Relaxed crystal structures

InGaTe3 (Cc), relaxed in r2SCAN+rVV10:
{"group": "Cc", "cell": {"a": 7.452, "b": 12.92, "c": 7.462, "beta": 110.16}, "sites": [["In", "4a", 0, 0.0895, 0], ["Ga", "4a", 0.0263, 0.2515, 0.4999], ["Te", "4a", 0.1099, 0.4159, 0.3518], ["Te", "4a", 0.1443, 0.2712, 0.881], ["Te", "4a", 0.18, 0.085, 0.4017]]}
